Relaxed point defects in Sn2CPO6 (P21/c)

Each is one defect in a periodic cell, named by the atoms that it adds and removes. Nearby atoms may have rearranged, and its site needn't be the most stable one. Unless it was free, the lattice is the bulk crystal's, which may come from another functional.

One interstitial P atom (C16O96P17Sn32, charge -1), loosely relaxed in r2SCAN:
161
Lattice="9.5046 -5.8989 -0.1027 9.5046 5.8989 -0.1027 2.6075 0 22.0721" pbc="T T T"
O 16.66 -1.257 0.188
C 11.542 -2.43 0.345
O 7.172 -1.236 0.298
O 11.932 -1.239 0.252
C 11.54 3.45 0.335
C 6.753 3.453 0.334
C 6.804 -2.433 0.38
O 2.403 -1.253 0.356
O 10.654 -2.847 1.136
O 5.826 3.018 1.072
O 10.651 3.003 1.114
O 5.915 -2.876 1.161
Sn 15.207 0.746 1.333
Sn 10.42 -5.108 1.42
Sn 5.684 0.734 1.375
Sn 10.457 0.735 1.392
O 17.048 0.99 2.302
O 7.54 1.066 2.274
O 12.273 0.949 2.386
O 2.799 0.981 2.416
O 14.338 1.849 3.383
O 9.558 1.87 3.449
O 9.621 -4.109 3.496
O 4.876 1.834 3.469
P 8.018 1.672 3.605
P 8.11 -4.406 3.741
P 3.356 1.574 3.716
P 12.826 1.573 3.676
Sn 15.01 -1.975 3.76
O 7.451 3.08 3.847
O 12.287 -2.933 3.911
Sn 5.642 -2.049 3.934
Sn 10.303 3.895 3.919
O 12.202 2.934 3.992
O 7.482 -3.075 4.18
Sn 10.379 -2.159 4.429
O 17.435 0.416 4.71
O 7.675 0.714 4.737
O 12.653 0.572 4.817
O 3.118 0.582 4.85
O 14.866 -2.456 5.825
O 5.281 -2.508 5.948
O 9.984 3.437 5.96
O 10.668 -3.165 6.269
O 15.251 -0.066 6.584
O 5.565 -0.097 6.664
O 1.018 -0.117 6.835
O 10.539 0.026 6.766
Sn 17.125 0.919 6.78
Sn 7.3 1.106 6.786
P 14.64 -1.424 6.943
Sn 2.885 0.899 6.939
Sn 12.461 0.878 6.913
P 5.051 -1.488 7.067
O 8.217 -0.804 7.072
P 9.877 4.448 7.107
O 13.127 -1.177 7.166
O 3.532 -1.29 7.335
O 17.882 -1.118 7.312
P 9.64 -0.786 7.718
P 10.207 -2.857 7.812
O 15.192 -1.994 8.255
O 5.653 -2.048 8.359
O 10.44 3.823 8.39
O 9.515 -0.272 9.133
Sn 12.336 3.534 9.264
Sn 12.369 -2.441 9.382
Sn 7.479 3.725 9.415
O 6.832 0.175 9.539
Sn 7.384 -2.03 9.558
O 16.701 0.111 9.576
O 12.273 -0.128 9.682
O 2.663 -0.11 9.797
C 15.862 0.568 10.404
C 11.381 0.318 10.458
C 6.097 0.628 10.452
O 15.525 1.772 10.524
C 1.81 0.329 10.614
O 11.115 1.542 10.637
O 5.815 1.843 10.61
O 11.021 -4.357 10.66
O 10.897 -1.892 11.183
O 15.581 -1.623 11.294
C 10.621 -0.671 11.331
O 10.879 4.03 11.3
O 5.919 -1.555 11.379
C 15.203 -0.43 11.373
C 10.564 5.237 11.412
C 5.508 -0.365 11.458
O 19.192 -0.184 12.086
O 9.784 -0.215 12.163
O 14.334 0.01 12.177
Sn 9.526 2.059 12.22
Sn 9.479 -3.772 12.339
O 4.662 0.072 12.282
Sn 14.128 -3.485 12.427
Sn 14.109 2.277 12.447
O 15.951 2.045 13.42
O 11.213 -3.895 13.48
O 6.47 1.991 13.458
O 11.193 2.023 13.472
O 18.01 1.082 14.41
O 8.508 1.056 14.518
O 13.245 1.136 14.532
O 3.736 1.147 14.728
P 16.518 1.415 14.696
P 11.719 -4.5 14.796
P 7.01 1.388 14.758
P 11.721 1.401 14.764
Sn 13.975 -0.882 14.948
Sn 18.726 -0.95 14.857
Sn 4.453 -0.875 15.021
Sn 9.228 -0.947 14.952
O 20.604 0.027 14.992
O 11.116 0.029 15.083
O 6.346 0.05 15.126
O 15.858 0.073 15.052
O 16.38 2.422 15.844
O 11.464 -3.486 15.918
O 6.843 2.416 15.89
O 11.524 2.404 15.905
O 18.506 -0.559 16.946
O 9.005 -0.582 17.044
O 13.722 -0.507 17.025
O 4.25 -0.555 17.118
O 14.177 -2.898 17.751
O 14.188 2.959 17.792
O 9.413 -2.946 17.9
Sn 6.563 2.026 17.946
Sn 16.091 2.019 17.896
O 9.418 2.961 17.857
Sn 11.307 -3.883 17.977
Sn 11.305 2.008 17.96
P 13.551 -1.551 18.13
P 18.309 -1.569 18.075
P 13.56 4.317 18.128
P 8.802 -1.568 18.192
O 16.792 -1.847 18.32
O 7.287 -1.842 18.446
O 12.041 -1.847 18.396
O 12.044 4.033 18.374
O 14.099 -0.977 19.443
O 18.85 -0.973 19.383
O 4.584 -0.994 19.549
O 9.347 -0.952 19.488
Sn 15.925 -0.742 20.428
Sn 6.402 -0.722 20.531
Sn 11.179 -0.705 20.457
Sn 11.179 5.174 20.465
O 10.995 -2.991 20.738
O 15.709 -3.01 20.681
O 10.985 2.891 20.729
O 15.737 2.888 20.698
C 10.102 -3.437 21.512
C 14.817 -3.443 21.464
O 9.658 1.263 21.5
O 14.462 1.251 21.546
O 19.235 1.267 21.486
C 14.84 2.446 21.469
C 10.058 2.452 21.465
O 4.925 1.265 21.641

One interstitial P atom (C16O96P17Sn32, charge -3), loosely relaxed in r2SCAN:
161
Lattice="9.5046 -5.8989 -0.1027 9.5046 5.8989 -0.1027 2.6075 0 22.0721" pbc="T T T"
O 11.509 -1.243 0.053
O 7.229 -1.141 0.212
O 16.955 -1.04 0.162
C 6.893 -2.342 0.333
O 2.342 -1.276 0.4
C 11.457 3.419 0.375
C 11.853 -2.523 0.548
C 7.304 3.623 0.538
P 13.701 -2.37 1.078
O 6.069 -2.806 1.172
Sn 10.472 0.422 1.226
Sn 15.253 0.761 1.213
O 10.598 2.964 1.159
O 10.899 -2.997 1.434
Sn 5.431 1.105 1.424
Sn 10.492 -5.099 1.453
O 6.91 3.164 1.625
O 12.236 0.834 2.324
O 16.977 0.927 2.389
O 7.312 0.729 2.625
O 2.778 0.698 2.707
O 14.237 1.836 3.381
O 9.503 -4.03 3.539
P 12.741 1.483 3.614
O 9.462 1.656 3.595
O 4.826 1.673 3.748
P 7.999 -4.332 3.776
Sn 10.446 -2.105 3.791
Sn 15.084 -2.113 3.875
Sn 5.465 -2.013 3.919
P 7.963 1.32 3.852
Sn 10.097 3.675 3.869
P 3.327 1.348 3.976
O 12.04 2.801 3.963
O 7.323 -3.007 4.121
O 12.14 -3.246 4.284
O 7.352 2.642 4.373
O 12.598 0.474 4.774
O 17.357 0.544 4.813
O 7.871 0.273 4.995
O 3.197 0.324 5.119
O 9.998 -2.365 5.96
O 10.076 3.468 6.048
O 5.226 -2.367 6.059
O 14.728 -2.449 6.054
O 15.218 -0.033 6.738
O 10.449 -0.003 6.812
Sn 17.114 0.913 6.845
Sn 12.338 0.954 6.804
O 0.953 -0.028 6.95
Sn 7.593 0.919 6.937
O 5.685 -0.021 6.961
P 9.851 -1.389 7.102
P 14.588 -1.382 7.114
Sn 2.858 0.908 7.08
P 9.859 4.491 7.149
P 5.091 -1.408 7.228
O 17.838 -1.137 7.288
O 13.076 -1.059 7.388
O 8.344 -1.114 7.453
O 3.585 -1.134 7.574
O 10.428 -1.995 8.4
O 5.683 -2.054 8.494
O 15.133 -1.903 8.46
O 10.386 3.923 8.482
Sn 7.55 -2.219 9.415
Sn 12.255 -2.166 9.375
Sn 7.5 3.642 9.42
Sn 12.234 3.672 9.425
O 16.877 0.018 9.674
O 11.999 0.092 9.69
O 2.531 0.043 9.841
O 7.289 0.039 9.75
C 15.961 0.456 10.426
C 11.124 -5.41 10.493
C 6.382 0.468 10.516
C 11.091 0.515 10.46
O 15.578 1.648 10.49
O 10.693 1.702 10.528
O 10.744 -4.217 10.551
O 5.987 1.658 10.575
O 10.81 -1.684 11.337
O 15.629 -1.741 11.298
O 6.101 -1.724 11.404
C 10.416 -0.496 11.404
C 15.248 -0.548 11.35
O 10.808 4.194 11.363
C 10.425 5.386 11.428
C 5.706 -0.538 11.465
O 14.326 -0.102 12.09
O 19.023 -0.071 12.085
O 4.8 -0.095 12.229
O 9.511 -0.06 12.171
Sn 14.118 -3.707 12.389
Sn 14.134 2.175 12.364
Sn 9.352 -3.69 12.474
Sn 9.326 2.226 12.464
O 11.202 -3.975 13.404
O 15.957 1.943 13.356
O 11.179 1.975 13.391
O 6.449 1.938 13.451
O 13.253 1.066 14.365
O 18.011 1.087 14.428
O 8.509 1.1 14.519
O 3.762 1.087 14.577
P 11.754 -4.515 14.735
P 16.486 1.343 14.672
P 11.751 1.365 14.681
P 6.987 1.363 14.775
Sn 13.976 -0.966 14.872
Sn 18.752 -0.936 14.918
Sn 4.499 -0.95 15.029
Sn 9.227 -0.936 14.97
O 11.128 0.001 15.002
O 15.888 -0.042 14.953
O 20.641 0.033 15.012
O 6.398 -0.024 15.073
O 11.572 -3.452 15.812
O 16.265 2.337 15.8
O 11.608 2.369 15.814
O 6.771 2.365 15.892
O 13.657 -0.372 16.832
O 18.472 -0.501 16.937
O 9.012 -0.499 17.001
O 4.369 -0.512 17.074
O 14.186 -2.697 17.618
O 9.499 -2.847 17.824
O 9.509 3.035 17.751
O 14.23 3.009 17.804
Sn 16.116 2.033 17.948
Sn 11.377 2.088 17.941
Sn 11.42 -3.719 17.951
P 13.558 -1.346 18.027
Sn 6.451 2.096 18.044
P 18.321 -1.554 18.056
P 8.811 -1.507 18.148
P 13.605 4.377 18.101
O 12.08 4.118 18.226
O 16.834 -1.892 18.274
O 7.314 -1.832 18.337
O 12.052 -1.689 18.281
O 14.124 -0.669 19.244
O 18.865 -0.954 19.353
O 9.322 -0.87 19.441
O 4.566 -0.91 19.526
O 15.124 -3.005 20.354
Sn 11.189 5.343 20.411
Sn 11.135 -0.559 20.459
O 11.011 -2.87 20.622
O 11.126 3.046 20.639
Sn 15.796 -0.827 20.739
Sn 6.278 -0.621 20.722
O 15.603 2.908 20.686
C 10.147 -3.33 21.421
O 19.279 1.37 21.372
C 14.671 -3.462 21.454
O 14.353 1.245 21.52
O 9.742 1.504 21.506
C 14.728 2.446 21.466
C 10.276 2.634 21.495
O 4.916 1.186 21.73

One interstitial P atom (C16O96P17Sn32, charge +2, atomic moments summing to 0.6 μB), loosely relaxed in r2SCAN:
161
Lattice="9.5046 -5.8989 -0.1027 9.5046 5.8989 -0.1027 2.6075 0 22.0721" pbc="T T T"
O 16.649 -1.26 0.238
O 11.899 -1.222 0.238
C 11.498 -2.41 0.288
O 7.068 -1.248 0.298
C 6.717 -2.452 0.396
O 2.385 -1.208 0.369
C 11.554 3.485 0.356
C 6.809 3.434 0.451
O 10.565 -2.847 1.02
O 10.688 3.007 1.143
Sn 10.39 -5.128 1.223
O 5.846 -2.906 1.188
Sn 10.465 0.688 1.245
Sn 5.71 0.637 1.286
Sn 15.193 0.683 1.294
O 5.978 2.958 1.273
O 16.994 0.956 2.314
O 12.217 0.86 2.376
O 2.675 1.05 2.418
O 7.378 0.688 2.527
O 9.525 -3.963 3.449
O 9.473 1.713 3.367
O 14.247 1.819 3.45
P 12.632 -4.115 3.557
P 8.025 -4.302 3.699
P 7.995 1.376 3.743
P 12.738 1.494 3.668
O 4.643 1.87 3.698
O 12.031 -2.755 3.809
Sn 10.066 -1.859 3.769
Sn 10.152 3.701 3.77
Sn 5.446 -2.052 3.917
Sn 15.064 -2.064 3.932
O 7.357 -2.955 4.027
O 12.069 2.844 3.987
O 7.347 2.716 4.11
O 12.559 0.493 4.818
O 17.407 0.596 4.751
O 7.962 0.403 4.932
O 2.696 0.804 4.881
O 10.066 -2.214 5.851
O 9.827 3.166 5.895
O 14.727 -2.486 6.018
O 5.296 -2.379 6.045
P 11.265 -4.935 6.077
O 10.906 5.321 6.247
O 15.341 -0.109 6.658
Sn 17.117 0.993 6.803
O 10.522 0.061 6.902
Sn 12.435 0.974 6.868
P 9.905 4.254 6.945
O 5.826 -0.03 6.995
Sn 7.842 0.944 6.971
P 9.941 -1.35 7.104
P 14.653 -1.403 7.105
O 18.097 -0.935 7.134
P 5.262 -1.471 7.256
O 13.167 -1.032 7.394
O 8.444 -1.09 7.453
O 3.806 -1.08 7.689
Sn 3.927 1.082 7.92
O 10.54 3.797 8.239
O 10.555 -2.098 8.296
O 15.221 -1.986 8.406
O 5.894 -2.156 8.459
Sn 12.227 -2.052 9.535
Sn 12.201 3.602 9.505
Sn 7.627 -2.207 9.603
O 2.445 0.119 9.635
O 16.82 0.072 9.615
Sn 7.455 3.659 9.639
O 11.945 0.174 9.652
O 7.341 0.089 9.759
C 11.112 -5.288 10.366
C 15.957 0.541 10.409
C 11.054 0.621 10.434
O 10.803 -4.09 10.487
C 6.443 0.542 10.52
O 15.625 1.745 10.516
O 10.688 1.815 10.509
O 6.058 1.741 10.574
O 10.772 4.296 11.199
O 15.615 -1.661 11.278
O 10.764 -1.582 11.283
C 15.245 -0.456 11.343
C 10.429 5.5 11.31
O 6.115 -1.654 11.378
C 10.38 -0.387 11.379
C 5.731 -0.46 11.451
O 19.075 0.029 12.022
O 14.342 -0.026 12.105
O 4.807 -0.033 12.197
O 9.493 0.029 12.169
Sn 14.135 2.241 12.43
Sn 14.062 -3.684 12.508
Sn 9.321 -3.639 12.573
Sn 9.293 2.28 12.587
O 11.179 1.993 13.437
O 15.957 2.001 13.408
O 11.194 -3.903 13.464
O 6.427 1.967 13.509
O 18.014 1.113 14.439
O 8.5 1.12 14.544
O 13.256 1.113 14.463
O 3.757 1.104 14.579
P 11.742 1.396 14.737
P 16.493 1.391 14.712
P 11.746 -4.512 14.762
P 6.978 1.379 14.817
Sn 13.979 -0.926 14.922
Sn 18.746 -0.929 14.885
Sn 4.486 -0.955 15.043
Sn 9.241 -0.927 14.976
O 15.877 0.026 15.036
O 20.637 0.022 14.988
O 11.126 0.032 15.077
O 6.379 0.01 15.154
O 16.314 2.399 15.844
O 11.573 -3.506 15.898
O 6.79 2.396 15.939
O 11.563 2.409 15.869
O 18.49 -0.55 16.937
O 13.713 -0.558 16.984
O 8.982 -0.546 17.027
O 4.208 -0.552 17.092
O 9.414 -2.921 17.83
O 14.164 -2.931 17.785
O 9.413 2.965 17.817
O 14.165 2.975 17.783
Sn 11.304 2.006 17.939
Sn 16.058 2.028 17.919
Sn 11.296 -3.893 17.969
Sn 6.546 2.014 18.01
P 13.549 -1.568 18.123
P 18.3 -1.575 18.061
P 13.538 4.332 18.125
P 8.796 -1.557 18.163
O 16.784 -1.849 18.317
O 12.036 -1.855 18.406
O 7.28 -1.832 18.425
O 12.025 4.044 18.392
O 14.108 -0.959 19.415
O 18.841 -0.979 19.368
O 4.581 -0.958 19.524
O 9.344 -0.945 19.458
Sn 11.184 -0.764 20.423
Sn 15.955 -0.719 20.367
Sn 11.163 5.15 20.444
Sn 6.421 -0.7 20.469
O 10.905 -3.015 20.739
O 15.735 -2.997 20.691
O 10.947 2.881 20.745
O 15.742 2.944 20.692
C 14.812 -3.419 21.437
C 10.022 -3.452 21.527
O 19.169 1.245 21.514
C 14.863 2.494 21.477
O 9.729 1.238 21.64
O 4.91 1.286 21.602
O 14.512 1.29 21.551
C 10.086 2.444 21.552

One interstitial P atom (C16O96P17Sn32, charge +4, atomic moments summing to 0.8 μB), loosely relaxed in r2SCAN:
161
Lattice="9.5046 -5.8989 -0.1027 9.5046 5.8989 -0.1027 2.6075 0 22.0721" pbc="T T T"
C 11.597 -2.305 0.227
O 11.999 -1.11 0.211
O 7.04 -1.338 0.326
O 16.744 -1.341 0.296
O 2.459 -1.068 0.448
C 11.669 3.618 0.444
C 6.794 -2.562 0.481
C 6.886 3.351 0.498
Sn 10.517 -5.104 0.86
O 10.628 -2.762 0.885
Sn 10.632 0.653 1.044
Sn 15.443 0.45 1.233
O 10.827 3.096 1.239
O 6.042 -3.085 1.349
Sn 5.753 0.524 1.25
O 6.064 2.874 1.324
O 17.264 0.704 2.422
O 12.287 0.853 2.37
O 2.528 1.09 2.47
O 7.332 0.563 2.614
O 9.427 1.656 3.359
P 12.582 -3.996 3.513
O 12.097 -2.579 3.66
P 12.657 1.437 3.73
O 4.58 1.828 3.738
Sn 10.127 3.559 3.675
P 17.454 1.214 3.835
P 7.956 1.296 3.789
O 14.167 1.676 3.843
Sn 15.075 -2.093 3.918
Sn 5.582 -2.233 3.996
O 12 2.826 3.98
Sn 10.508 -1.183 4.082
O 9.604 -4.579 4.164
O 7.48 -3.27 4.171
O 7.3 2.621 4.177
P 1.133 0.24 4.814
O 12.168 0.412 4.814
O 17.058 0.208 4.89
O 8.042 0.35 4.993
O 2.481 1.094 4.951
O 9.783 3.427 5.768
O 14.618 -2.518 5.967
O 10.295 -2.05 5.967
O 5.53 -2.312 6.133
O 0.839 -0.046 6.356
O 15.104 -0.153 6.807
P 9.716 4.439 6.897
O 5.748 0.119 7.029
Sn 7.863 0.945 7.039
Sn 12.422 0.883 7.031
Sn 16.885 0.887 6.995
P 14.481 -1.515 7.127
O 17.826 -1.061 7.222
O 10.436 0.155 7.159
P 5.207 -1.359 7.258
P 9.913 -1.306 7.253
O 12.984 -1.186 7.375
O 8.378 -1.121 7.415
O 3.684 -1.02 7.366
Sn 3.771 1.146 7.424
O 10.547 4.057 8.076
O 15.054 -2.193 8.372
O 10.417 -2.064 8.472
O 5.676 -1.905 8.593
Sn 12.153 3.718 9.434
O 16.571 0.015 9.457
Sn 7.49 -2.239 9.633
O 2.492 0.181 9.641
Sn 7.322 3.579 9.631
Sn 12.155 -2.192 9.65
O 12 0.124 9.656
O 7.357 0.082 9.782
C 11.123 -5.266 10.346
C 15.79 0.52 10.319
C 11.097 0.609 10.402
O 15.487 1.729 10.427
O 10.708 1.798 10.417
O 10.782 -4.072 10.488
C 6.425 0.525 10.507
O 5.993 1.709 10.513
O 10.731 4.299 11.101
O 15.521 -1.667 11.252
O 10.794 -1.572 11.341
C 15.153 -0.461 11.321
C 10.408 5.509 11.251
O 6.142 -1.657 11.428
C 10.421 -0.368 11.386
C 5.735 -0.466 11.466
O 19.053 0.021 11.967
O 14.302 -0.018 12.131
O 4.81 -0.041 12.208
O 9.535 0.067 12.163
Sn 14.038 -3.692 12.509
Sn 9.304 2.297 12.535
Sn 14.087 2.251 12.46
Sn 9.301 -3.646 12.572
O 11.185 -3.919 13.443
O 11.194 2.04 13.407
O 15.945 1.971 13.378
O 6.426 1.976 13.471
O 13.262 1.145 14.441
O 18.016 1.095 14.393
O 8.51 1.139 14.497
O 3.762 1.107 14.556
P 11.747 -4.523 14.737
P 11.743 1.418 14.7
P 16.5 1.382 14.681
Sn 18.775 -0.944 14.845
P 6.993 1.405 14.777
Sn 9.253 -0.909 14.905
Sn 13.982 -0.91 14.909
Sn 4.518 -0.94 15.009
O 11.135 0.046 15.016
O 20.656 0.005 14.964
O 15.88 0.037 15.062
O 6.394 0.047 15.158
O 11.555 2.413 15.849
O 16.357 2.422 15.797
O 11.578 -3.517 15.875
O 6.826 2.444 15.891
O 18.584 -0.568 16.911
O 9.062 -0.556 16.981
O 13.698 -0.543 16.979
O 4.204 -0.559 17.067
O 14.201 -2.922 17.729
O 14.206 2.961 17.71
O 9.443 -2.947 17.793
Sn 16.097 2.032 17.839
O 9.432 2.927 17.791
Sn 11.323 -3.935 17.921
Sn 11.316 1.937 17.887
Sn 6.583 2.041 17.933
P 18.371 -1.591 18.024
P 8.864 -1.567 18.106
P 13.585 -1.57 18.104
P 13.59 4.311 18.086
O 16.838 -1.81 18.281
O 12.081 -1.884 18.432
O 7.33 -1.809 18.371
O 12.081 4.001 18.41
O 18.919 -1.02 19.344
O 9.397 -0.964 19.416
O 14.183 -0.982 19.394
O 4.669 -0.998 19.483
Sn 6.592 -0.625 20.249
Sn 16.096 -0.634 20.187
Sn 11.293 5.031 20.326
Sn 11.242 -0.836 20.377
O 10.905 -3.069 20.728
O 15.937 -2.88 20.706
O 10.98 2.802 20.746
O 15.898 3.087 20.789
C 14.981 -3.29 21.401
O 5.084 1.402 21.525
C 15.004 2.645 21.549
C 10.091 -3.525 21.569
O 19.308 1.148 21.578
O 14.652 1.433 21.583
C 10.139 2.37 21.575
O 9.783 1.163 21.671

One interstitial P atom (C16O96P17Sn32, charge -2, atomic moments summing to 0.5 μB), relaxed in r2SCAN:
161
Lattice="9.5046 -5.8989 -0.1027 9.5046 5.8989 -0.1027 2.6075 0 22.0721" pbc="T T T"
O 11.443 -1.239 0.022
O 7.21 -1.123 0.211
O 16.962 -1.064 0.153
C 6.886 -2.327 0.334
O 2.336 -1.277 0.375
C 11.458 3.421 0.359
C 11.8 -2.499 0.536
C 7.296 3.602 0.502
P 13.645 -2.327 1.137
O 6.054 -2.792 1.165
Sn 15.274 0.795 1.201
O 10.605 2.963 1.153
Sn 10.449 0.469 1.257
O 10.862 -2.979 1.418
Sn 10.476 -5.092 1.451
Sn 5.566 1.079 1.491
O 6.841 3.128 1.565
O 12.238 0.816 2.332
O 16.991 0.939 2.383
O 2.784 0.701 2.676
O 7.365 0.742 2.656
O 14.257 1.81 3.378
O 9.512 -4.046 3.573
P 12.757 1.467 3.619
O 9.486 1.701 3.609
O 4.836 1.65 3.736
P 8.001 -4.344 3.787
Sn 10.403 -2.095 3.848
Sn 5.464 -2.036 3.941
P 3.316 1.355 3.948
P 7.998 1.363 3.891
Sn 10.166 3.72 3.889
Sn 15.057 -2.162 3.954
O 12.078 2.799 3.964
O 7.332 -3.013 4.136
O 12.18 -3.195 4.198
O 7.358 2.689 4.363
O 12.61 0.467 4.782
O 17.336 0.522 4.812
O 7.912 0.325 5.03
O 3.147 0.361 5.104
O 10.027 -2.401 5.991
O 10.093 3.474 6.045
O 14.757 -2.455 6.063
O 5.222 -2.397 6.062
O 15.233 -0.043 6.749
O 10.465 -0.032 6.823
Sn 12.343 0.937 6.827
O 5.708 -0.049 6.943
Sn 17.132 0.902 6.859
O 0.959 -0.033 6.971
Sn 7.614 0.89 7.003
P 9.862 -1.412 7.13
P 14.597 -1.384 7.133
Sn 2.865 0.898 7.103
P 5.095 -1.425 7.228
P 9.864 4.483 7.159
O 17.841 -1.151 7.287
O 13.085 -1.078 7.384
O 8.351 -1.143 7.456
O 3.589 -1.14 7.563
O 10.431 -2.017 8.428
O 5.682 -2.072 8.495
O 15.143 -1.924 8.465
O 10.39 3.899 8.483
Sn 7.53 -2.252 9.449
Sn 12.248 -2.185 9.421
Sn 7.504 3.638 9.449
Sn 12.225 3.657 9.45
O 16.865 0.019 9.671
O 12 0.085 9.693
O 2.527 0.037 9.834
O 7.289 0.02 9.752
C 15.953 0.459 10.425
C 11.128 -5.408 10.49
C 6.387 0.462 10.518
C 11.095 0.514 10.462
O 10.702 1.704 10.531
O 15.569 1.652 10.49
O 10.756 -4.213 10.551
O 6.002 1.655 10.577
O 10.811 -1.684 11.338
O 15.623 -1.737 11.298
O 6.088 -1.729 11.401
C 10.418 -0.494 11.406
C 15.244 -0.543 11.353
O 10.804 4.196 11.359
C 10.426 5.391 11.425
C 5.702 -0.538 11.465
O 14.327 -0.095 12.098
O 19.027 -0.063 12.084
O 4.8 -0.091 12.229
O 9.515 -0.058 12.173
Sn 14.116 -3.702 12.384
Sn 14.127 2.184 12.364
Sn 9.349 -3.684 12.472
Sn 9.327 2.23 12.463
O 11.201 -3.956 13.399
O 6.444 1.957 13.448
O 11.179 1.971 13.382
O 15.95 1.964 13.356
O 13.25 1.073 14.381
O 18.01 1.102 14.422
O 8.505 1.115 14.519
O 3.76 1.098 14.57
P 11.751 -4.508 14.724
P 11.744 1.372 14.681
P 16.487 1.363 14.666
Sn 13.982 -0.955 14.849
P 6.981 1.375 14.768
Sn 18.746 -0.926 14.904
Sn 4.493 -0.942 15.006
Sn 9.215 -0.923 14.961
O 11.116 0.015 15.021
O 15.884 -0.017 14.957
O 20.637 0.039 14.997
O 6.39 -0.011 15.066
O 11.568 -3.449 15.809
O 11.595 2.395 15.803
O 16.275 2.364 15.795
O 6.764 2.381 15.885
O 13.679 -0.416 16.835
O 18.48 -0.482 16.931
O 8.969 -0.494 17.001
O 4.357 -0.521 17.06
O 14.175 -2.749 17.667
O 9.483 3.044 17.748
O 9.461 -2.846 17.81
O 14.215 2.995 17.78
Sn 11.373 -3.741 17.924
Sn 16.108 2.033 17.92
Sn 11.349 2.086 17.914
P 18.31 -1.534 18.048
P 13.539 -1.392 18.017
Sn 6.487 2.09 18.019
P 8.791 -1.502 18.149
P 13.597 4.365 18.078
O 12.071 4.115 18.221
O 16.816 -1.86 18.256
O 12.029 -1.711 18.262
O 7.292 -1.826 18.378
O 14.083 -0.704 19.254
O 9.325 -0.873 19.438
O 18.859 -0.949 19.352
O 4.565 -0.931 19.508
O 15.288 -2.997 20.437
Sn 11.147 -0.557 20.443
Sn 11.203 5.335 20.366
O 11.027 -2.858 20.638
O 11.136 3.036 20.608
Sn 6.295 -0.668 20.652
Sn 15.695 -0.739 20.674
O 15.612 2.893 20.675
C 10.161 -3.317 21.433
O 19.299 1.382 21.392
C 14.685 -3.456 21.459
O 14.342 1.245 21.506
O 9.766 1.486 21.49
C 14.728 2.445 21.451
C 10.295 2.619 21.465
O 4.883 1.212 21.7
